Relaxed structures from a DFT study of interstitial Cu at the As core of the 30° Shockley partial in GaAs (F-43m)

They can include metastable forms and reference structures, such as a clean host or a free molecule. Learned potentials proposed many of the starting structures, and made any amorphous part.

The defect in the dipole's cell (As288CuGa288, charge -1), relaxed in r2SCAN:
577
Lattice="21.4436 -19.6645 0.9696 20.3312 19.6645 -0.8532 0 0 16.0337" pbc="T T T"
As 12.496 9.407 -0.361
Ga 28.729 10.249 -0.288
As 17.195 6.132 -0.185
As 24.155 6.128 -0.152
Ga 19.515 6.943 -0.152
Ga 26.46 6.948 -0.206
As 19.492 9.398 -0.163
As 26.432 9.4 -0.209
Ga 14.83 10.216 -0.234
Ga 21.81 10.214 -0.157
As 14.855 12.677 -0.205
Ga 17.253 3.677 -0.12
Ga 24.219 3.675 -0.099
As 21.816 12.67 -0.121
Ga 17.187 13.488 -0.13
Ga 24.129 13.494 -0.15
As 24.168 15.948 -0.073
Ga 15.116 0.405 0.04
Ga 22.028 0.402 0.044
As 17.25 15.943 -0.043
Ga 19.581 16.777 -0.014
As 12.833 -0.428 0.119
Ga 26.861 -2.857 0.236
Ga 12.944 -2.883 0.273
Ga 10.707 -6.187 0.446
As 10.674 -3.753 0.448
As 31.642 -3.586 0.394
Ga 31.623 -6.068 0.495
As 8.394 -6.981 0.596
Ga 6.144 -2.871 0.728
Ga 33.998 -2.807 0.862
As 6.243 -0.403 0.884
Ga 3.972 0.422 0.954
As 41.205 -0.425 1.113
Ga 38.922 0.412 1.168
As 4.226 2.877 1.206
As 34.157 -0.365 1.281
Ga 6.587 3.676 1.274
As 6.641 6.139 1.372
Ga 34.488 3.747 1.506
As 34.528 6.189 1.535
Ga 8.987 6.924 1.553
Ga 11.329 10.253 1.617
As 11.414 2.808 1.694
As 32.188 2.997 1.674
As 13.688 6.128 1.722
Ga 29.91 7.007 1.67
As 29.891 9.447 1.692
Ga 13.731 3.668 1.799
Ga 27.68 3.684 1.849
As 27.624 6.141 1.789
Ga 16.015 6.944 1.804
As 16.002 9.402 1.784
As 22.963 9.391 1.843
Ga 18.327 10.215 1.838
Ga 25.272 10.207 1.805
As 25.264 12.656 1.84
As 18.43 2.857 1.907
As 25.383 2.859 1.909
Ga 20.742 3.671 1.918
As 20.68 6.124 1.861
Ga 22.992 6.939 1.852
As 18.343 12.671 1.875
Ga 20.665 13.492 1.894
As 23.222 -0.419 2.045
As 30.041 -0.408 1.952
Ga 25.521 0.405 2.007
As 20.718 15.947 1.979
Ga 23.038 16.782 1.958
As 16.252 -0.413 2.086
Ga 11.697 0.394 2.144
Ga 18.554 0.406 2.053
As 18.727 -16.788 2.211
Ga 21.04 -15.958 2.18
As 21.045 -3.685 2.187
Ga 16.391 -2.864 2.205
Ga 23.356 -2.87 2.19
As 9.519 -0.595 2.228
As 21.107 -13.502 2.253
Ga 16.499 -12.667 2.311
Ga 23.428 -12.683 2.265
As 16.504 -10.218 2.331
As 23.451 -10.227 2.29
Ga 18.813 -9.404 2.289
Ga 25.777 -9.416 2.334
As 18.791 -6.952 2.269
As 25.769 -6.958 2.306
Ga 14.148 -6.142 2.34
Ga 21.102 -6.137 2.255
As 14.096 -3.69 2.286
As 28.052 -3.679 2.283
Ga 30.372 -2.821 2.32
Ga 11.87 -9.409 2.449
Ga 28.094 -6.136 2.377
Ga 32.166 0.657 2.375
As 30.451 -10.261 2.483
As 11.845 -6.96 2.462
As 32.793 -6.934 2.535
Ga 9.545 -2.977 2.515
Ga 7.235 -6.192 2.625
As 7.245 -3.756 2.697
Ga 35.134 -6.15 2.758
As 35.188 -3.692 2.844
Ga 37.545 -2.891 2.94
Ga 7.451 0.428 2.921
As 2.851 -0.417 2.967
Ga 0.561 0.418 3.031
As 37.78 -0.437 3.152
Ga 35.5 0.365 3.247
As 7.77 2.853 3.296
As 35.615 2.853 3.459
Ga 10.154 3.587 3.616
As 10.16 6.074 3.598
Ga 33.377 7 3.552
As 12.494 9.406 3.65
Ga 31.083 3.852 3.688
As 31.05 6.267 3.677
Ga 12.49 6.929 3.699
Ga 28.738 10.228 3.721
As 14.929 2.847 3.843
As 28.841 2.864 3.84
As 17.191 6.126 3.825
Ga 26.465 6.951 3.8
As 19.491 9.394 3.844
As 26.433 9.401 3.799
Ga 14.826 10.22 3.776
As 14.847 12.683 3.806
As 21.918 2.854 3.93
Ga 17.25 3.671 3.892
Ga 24.219 3.672 3.907
As 24.16 6.126 3.853
Ga 19.512 6.939 3.858
Ga 21.808 10.212 3.852
As 21.816 12.668 3.888
Ga 17.18 13.49 3.882
Ga 24.13 13.489 3.862
As 24.171 15.946 3.941
As 19.759 -0.416 4.049
Ga 22.055 0.402 4.034
Ga 28.913 0.383 3.977
As 17.235 15.945 3.976
Ga 19.566 16.777 3.996
As 26.63 -0.421 4.053
Ga 15.088 0.4 4.096
As 22.185 -16.783 4.176
Ga 17.576 -15.964 4.232
Ga 24.517 -15.956 4.186
As 17.573 -3.688 4.204
As 24.534 -3.693 4.216
Ga 19.874 -2.867 4.177
As 12.788 -0.435 4.211
As 17.641 -13.506 4.297
As 24.587 -13.499 4.271
Ga 19.951 -12.684 4.265
Ga 26.921 -12.689 4.335
As 19.968 -10.228 4.289
Ga 15.348 -9.407 4.344
Ga 22.284 -9.411 4.29
As 15.325 -6.959 4.327
As 22.269 -6.957 4.268
Ga 17.629 -6.139 4.271
Ga 24.589 -6.146 4.294
Ga 12.944 -2.885 4.303
Ga 26.85 -2.866 4.251
As 13.045 -10.227 4.421
As 26.952 -10.226 4.353
As 29.298 -6.935 4.408
As 31.657 -3.584 4.399
Ga 29.286 -9.41 4.46
Ga 10.691 -6.169 4.501
Ga 31.628 -6.067 4.5
As 10.663 -3.719 4.54
As 8.391 -6.994 4.609
Ga 6.156 -2.9 4.743
Ga 34.036 -2.845 4.854
As 6.324 -0.434 4.912
Ga 32.249 0.653 4.858
Ga 4.034 0.421 4.979
As 41.156 -0.422 5.128
Ga 38.866 0.414 5.202
As 4.235 2.88 5.218
As 34.369 -0.431 5.275
Ga 6.586 3.691 5.289
As 6.64 6.149 5.382
Ga 34.509 3.753 5.479
As 34.535 6.191 5.533
As 32.225 2.977 5.636
Ga 8.986 6.93 5.564
Ga 11.327 10.256 5.625
As 11.38 2.777 5.713
As 13.675 6.108 5.733
Ga 29.904 7.007 5.711
As 29.892 9.441 5.716
Ga 13.719 3.641 5.811
Ga 27.671 3.685 5.827
As 27.618 6.14 5.798
Ga 16.007 6.933 5.812
As 15.997 9.393 5.79
Ga 18.324 10.207 5.845
Ga 25.272 10.202 5.816
As 30.24 -0.35 5.947
As 18.443 2.857 5.912
As 25.376 2.857 5.917
Ga 20.751 3.672 5.925
As 20.684 6.125 5.867
Ga 22.996 6.938 5.857
As 22.962 9.389 5.851
As 25.26 12.65 5.854
As 18.341 12.663 5.88
Ga 20.661 13.486 5.9
Ga 18.612 0.408 6.041
Ga 25.485 0.403 6.041
As 20.71 15.942 5.981
Ga 23.026 16.78 5.963
As 16.331 -0.425 6.063
As 23.198 -0.423 6.064
As 18.714 -16.786 6.223
Ga 21.032 -15.957 6.191
As 21.044 -3.687 6.195
Ga 16.421 -2.878 6.207
Ga 23.353 -2.873 6.199
As 21.102 -13.5 6.263
Ga 16.505 -12.667 6.314
Ga 23.424 -12.679 6.274
As 16.506 -10.219 6.338
As 23.452 -10.222 6.299
Ga 18.814 -9.405 6.297
Ga 25.779 -9.409 6.346
As 18.792 -6.954 6.277
As 25.776 -6.949 6.315
Ga 14.171 -6.167 6.342
Ga 21.102 -6.139 6.264
As 14.133 -3.717 6.28
As 28.075 -3.659 6.288
Ga 30.4 -2.783 6.318
Ga 11.627 0.367 6.258
Ga 11.886 -9.46 6.443
As 11.882 -7.028 6.442
Ga 28.105 -6.121 6.384
As 30.45 -10.258 6.493
As 32.789 -6.932 6.546
Ga 7.234 -6.21 6.638
Ga 9.532 -3.015 6.632
As 7.228 -3.772 6.729
Ga 35.128 -6.147 6.776
As 35.171 -3.688 6.878
As 2.833 -0.417 6.946
Ga 37.522 -2.877 6.958
Ga 0.555 0.422 7.01
Ga 7.342 0.425 6.996
As 37.694 -0.417 7.197
As 9.519 -0.623 7.273
Ga 35.402 0.446 7.331
As 7.754 2.849 7.307
As 35.595 2.904 7.479
Ga 10.15 3.593 7.637
As 10.154 6.077 7.608
Ga 33.379 6.976 7.562
Ga 31.083 3.728 7.675
As 31.071 6.178 7.677
Ga 12.488 6.929 7.708
As 12.493 9.404 7.656
Ga 28.728 10.228 7.733
As 14.951 2.848 7.847
As 28.811 2.885 7.839
As 17.197 6.131 7.831
Ga 26.46 6.94 7.812
As 26.43 9.391 7.809
Ga 14.827 10.213 7.783
As 14.852 12.674 7.811
Ga 28.997 0.441 7.912
As 21.92 2.853 7.942
Ga 17.263 3.679 7.895
Ga 24.222 3.674 7.917
As 24.155 6.125 7.864
Ga 19.517 6.942 7.865
As 19.49 9.395 7.853
Ga 21.807 10.21 7.86
As 21.807 12.664 7.898
Ga 17.183 13.486 7.886
Ga 24.119 13.482 7.872
As 26.697 -0.409 8.032
As 17.241 15.941 7.972
As 24.139 15.935 7.951
Ga 19.569 16.776 8.001
As 12.973 -0.465 8.143
As 19.757 -0.417 8.07
Ga 15.219 0.408 8.058
Ga 22.047 0.401 8.056
As 22.184 -16.782 8.181
Ga 17.574 -15.957 8.247
Ga 24.515 -15.953 8.196
As 17.581 -3.694 8.218
As 24.541 -3.684 8.224
Ga 19.879 -2.869 8.189
As 17.637 -13.499 8.309
As 24.584 -13.497 8.277
Ga 19.949 -12.681 8.275
Ga 26.92 -12.693 8.35
As 19.969 -10.224 8.299
Ga 22.285 -9.407 8.299
As 15.329 -6.971 8.341
As 22.272 -6.952 8.277
Ga 17.631 -6.145 8.283
Ga 24.592 -6.139 8.302
Ga 12.995 -2.926 8.295
Ga 26.86 -2.857 8.252
As 13.044 -10.249 8.436
As 26.95 -10.228 8.365
Ga 15.346 -9.42 8.354
As 29.294 -6.935 8.419
As 31.641 -3.584 8.411
Ga 29.284 -9.41 8.47
Ga 10.738 -6.311 8.479
Ga 31.622 -6.066 8.511
As 10.764 -3.904 8.495
As 8.396 -7.004 8.618
Ga 6.108 -2.899 8.756
Ga 33.997 -2.806 8.878
As 6.137 -0.428 8.924
Ga 3.896 0.441 9
As 41.183 -0.424 9.118
Ga 38.906 0.415 9.178
As 4.217 2.885 9.232
As 34.158 -0.364 9.297
Ga 6.588 3.672 9.31
As 6.638 6.136 9.398
Ga 34.488 3.746 9.525
As 34.528 6.187 9.556
Ga 8.983 6.926 9.577
Ga 11.327 10.254 9.633
As 11.432 2.799 9.702
As 32.188 2.996 9.692
As 13.691 6.127 9.737
Ga 29.909 6.996 9.688
As 29.896 9.432 9.711
As 9.584 -0.632 9.821
Ga 13.747 3.667 9.813
As 27.623 6.135 9.807
Ga 16.018 6.944 9.821
As 16.001 9.401 9.801
Ga 25.276 10.208 9.822
As 18.443 2.859 9.922
As 25.383 2.857 9.927
Ga 20.751 3.675 9.933
Ga 27.679 3.68 9.867
As 20.685 6.127 9.876
Ga 22.996 6.941 9.869
As 22.965 9.393 9.86
Ga 18.326 10.213 9.855
As 18.337 12.669 9.892
As 25.27 12.658 9.856
Ga 20.657 13.488 9.912
As 30.04 -0.407 9.971
Ga 25.521 0.404 10.027
As 20.698 15.942 9.995
Ga 23.012 16.777 9.978
As 16.333 -0.422 10.09
As 23.223 -0.419 10.067
Ga 11.783 0.38 10.086
Ga 18.612 0.41 10.066
As 18.72 -16.787 10.228
Ga 21.033 -15.954 10.198
As 21.048 -3.685 10.207
Ga 16.429 -2.875 10.218
Ga 23.358 -2.87 10.208
As 21.102 -13.499 10.271
Ga 16.499 -12.669 10.33
Ga 23.423 -12.68 10.283
As 23.448 -10.224 10.308
Ga 18.813 -9.405 10.308
As 18.793 -6.953 10.29
As 25.767 -6.955 10.325
Ga 21.104 -6.137 10.274
As 14.144 -3.72 10.3
As 28.051 -3.678 10.301
Ga 30.371 -2.82 10.337
As 16.505 -10.22 10.353
Ga 25.774 -9.413 10.355
Ga 14.174 -6.171 10.354
Ga 28.093 -6.134 10.396
Ga 9.58 -3.028 10.441
Ga 32.166 0.656 10.394
As 30.449 -10.26 10.501
Ga 11.891 -9.472 10.466
As 11.891 -7.044 10.477
As 32.791 -6.934 10.552
Ga 7.243 -6.188 10.642
As 7.257 -3.745 10.709
Ga 35.133 -6.15 10.774
Ga 7.474 0.382 10.845
As 35.186 -3.692 10.861
Ga 37.541 -2.89 10.957
As 2.777 -0.421 10.982
Ga 0.508 0.424 11.046
As 37.778 -0.437 11.17
Ga 35.499 0.365 11.266
As 7.806 2.811 11.3
As 35.612 2.854 11.48
Ga 10.185 3.579 11.638
As 10.166 6.068 11.609
Ga 33.38 6.994 11.582
Ga 31.083 3.851 11.707
As 31.051 6.265 11.698
Ga 12.493 6.931 11.714
As 12.495 9.407 11.664
Ga 28.738 10.229 11.735
As 17.197 6.132 11.84
Ga 26.466 6.951 11.817
As 26.435 9.401 11.815
Ga 14.827 10.221 11.793
As 14.846 12.684 11.823
As 14.946 2.855 11.856
As 21.918 2.855 11.95
As 28.841 2.864 11.859
Ga 17.261 3.678 11.905
Ga 24.219 3.673 11.925
As 24.16 6.127 11.871
Ga 19.517 6.943 11.873
As 19.493 9.397 11.861
Ga 21.81 10.214 11.868
As 21.815 12.668 11.903
Ga 17.179 13.49 11.9
Ga 24.128 13.49 11.875
As 24.165 15.945 11.947
Ga 28.913 0.383 11.997
As 17.231 15.945 11.994
Ga 19.56 16.777 12.018
As 12.875 -0.44 12.134
As 19.764 -0.414 12.085
As 26.629 -0.42 12.074
Ga 15.146 0.407 12.056
Ga 22.058 0.404 12.061
As 22.174 -16.781 12.194
Ga 24.507 -15.95 12.21
As 17.58 -3.687 12.234
As 24.532 -3.691 12.237
Ga 19.879 -2.866 12.201
Ga 17.573 -15.963 12.252
As 17.638 -13.504 12.318
As 24.581 -13.495 12.288
Ga 19.949 -12.682 12.285
As 19.966 -10.226 12.31
Ga 22.282 -9.409 12.309
As 22.267 -6.955 12.289
Ga 17.632 -6.139 12.295
Ga 24.587 -6.144 12.314
Ga 12.97 -2.896 12.285
Ga 26.849 -2.865 12.27
Ga 26.918 -12.691 12.359
As 26.951 -10.227 12.372
Ga 15.35 -9.409 12.368
As 15.33 -6.961 12.358
As 29.298 -6.935 12.426
As 31.657 -3.584 12.416
As 13.05 -10.236 12.461
Ga 29.285 -9.41 12.479
Ga 10.716 -6.213 12.465
Ga 31.628 -6.067 12.518
As 10.706 -3.777 12.462
As 8.4 -6.994 12.62
Ga 6.143 -2.881 12.752
Ga 34.036 -2.845 12.873
As 6.26 -0.413 12.866
Ga 32.251 0.652 12.878
Ga 3.984 0.424 12.959
As 41.143 -0.422 13.156
Ga 38.858 0.414 13.226
As 4.233 2.876 13.228
As 34.371 -0.432 13.295
Ga 6.601 3.657 13.296
As 6.647 6.126 13.391
Ga 34.508 3.753 13.504
As 34.535 6.193 13.563
Ga 8.99 6.92 13.577
Ga 11.328 10.253 13.642
As 9.457 -0.576 13.669
As 11.425 2.796 13.717
As 32.226 2.977 13.656
As 13.689 6.126 13.745
Ga 29.904 7.014 13.728
As 29.892 9.45 13.733
Ga 13.736 3.666 13.824
Ga 27.671 3.688 13.845
As 27.619 6.144 13.816
Ga 16.016 6.944 13.828
As 16.003 9.402 13.807
Ga 25.275 10.211 13.831
As 18.439 2.859 13.932
As 25.376 2.858 13.936
Ga 20.748 3.673 13.943
As 20.684 6.126 13.885
Ga 22.996 6.941 13.875
As 22.966 9.394 13.868
Ga 18.329 10.213 13.862
As 18.345 12.668 13.897
As 25.269 12.661 13.863
Ga 20.665 13.49 13.917
As 30.241 -0.35 13.965
As 20.717 15.944 13.997
Ga 23.035 16.782 13.977
As 16.293 -0.414 14.089
As 23.195 -0.421 14.091
Ga 11.652 0.359 14.106
Ga 18.585 0.409 14.068
Ga 25.483 0.405 14.063
As 18.711 -16.787 14.241
Ga 21.028 -15.956 14.21
As 21.041 -3.685 14.221
Ga 16.406 -2.866 14.225
Ga 23.351 -2.871 14.221
As 21.101 -13.5 14.281
Ga 16.504 -12.664 14.337
Ga 23.422 -12.678 14.294
As 23.451 -10.221 14.317
Ga 18.813 -9.402 14.319
As 18.789 -6.95 14.303
As 25.777 -6.949 14.332
Ga 21.1 -6.137 14.286
As 14.114 -3.695 14.303
As 28.075 -3.659 14.306
Ga 30.4 -2.783 14.336
As 16.505 -10.215 14.364
Ga 25.779 -9.408 14.363
Ga 14.159 -6.147 14.361
Ga 28.105 -6.122 14.402
As 30.451 -10.264 14.507
Ga 11.879 -9.431 14.47
As 11.866 -6.992 14.468
Ga 9.537 -2.919 14.465
As 32.789 -6.934 14.563
Ga 7.24 -6.182 14.645
As 7.25 -3.743 14.719
Ga 35.129 -6.148 14.794
As 35.172 -3.689 14.897
Ga 7.457 0.413 14.912
Ga 37.523 -2.878 14.978
As 2.841 -0.417 14.959
Ga 0.563 0.42 15.031
As 37.698 -0.419 15.224
As 7.779 2.84 15.318
Ga 35.405 0.444 15.354
As 35.597 2.901 15.499
Ga 10.165 3.585 15.638
As 10.164 6.073 15.62
Ga 33.373 6.996 15.586
Ga 31.084 3.733 15.692
As 31.07 6.185 15.695
Ga 12.492 6.932 15.722
Ga 28.998 0.443 15.929
As 14.938 2.854 15.866
As 28.813 2.888 15.856
Cu 9.437 -0.656 15.972
As 26.7 -0.409 16.049
As 21.915 2.854 15.96
As 19.729 -0.414 16.097
As 22.188 -16.783 16.195
Ga 24.52 -15.955 16.208
As 17.56 -3.682 16.241
As 24.542 -3.684 16.242
Ga 19.864 -2.866 16.21
Ga 17.576 -15.958 16.266
As 17.639 -13.501 16.327
As 24.588 -13.499 16.292
Ga 19.95 -12.681 16.294
As 19.97 -10.225 16.318
Ga 22.286 -9.408 16.317
As 22.273 -6.953 16.295
Ga 17.619 -6.135 16.304
Ga 24.593 -6.139 16.319
Ga 26.925 -12.699 16.357
As 26.953 -10.233 16.376
Ga 15.339 -9.404 16.375
As 15.313 -6.953 16.364
As 29.295 -6.938 16.435
As 13.033 -10.221 16.465
Ga 29.286 -9.413 16.484
